Computed properties of Sr4P2ClI (R-3m)

Sr4P2ClI was modelled from Ca4N2ClI (R-3m; itself a constructed crystal) by replacing N by P, then replacing Ca by Sr.

Structure relaxed by r2SCAN in the program VASP. Also run on that structure: the hybrid HSE06 (VASP). Relaxed separately: PBEsol (VASP).

Computing times, on virtual CPUs of a shared Intel Xeon server
Method | k-points | One run
r2SCAN (VASP) | 7×7×7 | 4.4 min on 8 CPUs
PBEsol (VASP) | 7×7×7 | 2.7 min on 2 CPUs
M06-HF (VASP) | 4×4×4 | 44 min on 16 CPUs
HSE06 (VASP) | 4×4×4 | 13 min on 16 CPUs
One run is the wall time to compute the 8-atom cell from scratch, at fixed geometry with those k-points, plus any analysis of its bands, orbitals and charges, which differs between methods.

Spin-orbit coupling is left out of the properties listed below, though the crystal holds I. The formation energy's elemental references include the I2 molecule and orthorhombic P.

Property | Method and value
Band gap (eV) | r2SCAN gives 1.86, HSE06 gives 2.30, PBEsol gives 1.39
Formation energy (eV/atom) | r2SCAN gives −1.834, PBEsol gives −1.609
Volume per atom (Å³) | r2SCAN gives 32.43, PBEsol gives 31.19
Harmonic-mean electron mass (m_e) | r2SCAN gives 0.458, PBEsol gives 0.429

In r2SCAN the gap is indirect; the valence edge is mainly P p and Sr d; the conduction edge is mainly Sr d. M06-HF typically makes a semiconductor's gap 4.5 eV too wide. The hybrid M06-HF in the program VASP disagrees on the band gap, giving 5.79 eV.

At 0 K, the machine-learned potential PET-MAD-S 1.6 finds no imaginary vibration in a supercell of 32 atoms.

data_Sr4P2ClI
_symmetry_space_group_name_H-M 'R-3m'
_symmetry_Int_Tables_number 166
_cell_length_a 4.482
_cell_length_b 4.482
_cell_length_c 44.75
_cell_angle_alpha 90
_cell_angle_beta 90
_cell_angle_gamma 120
loop_
_atom_site_label
_atom_site_fract_x
_atom_site_fract_y
_atom_site_fract_z
P1 0 0 0.2451
Cl1 0 0 0.5
Sr1 0 0 0.1226
Sr2 0 0 0.3872
I1 0 0 0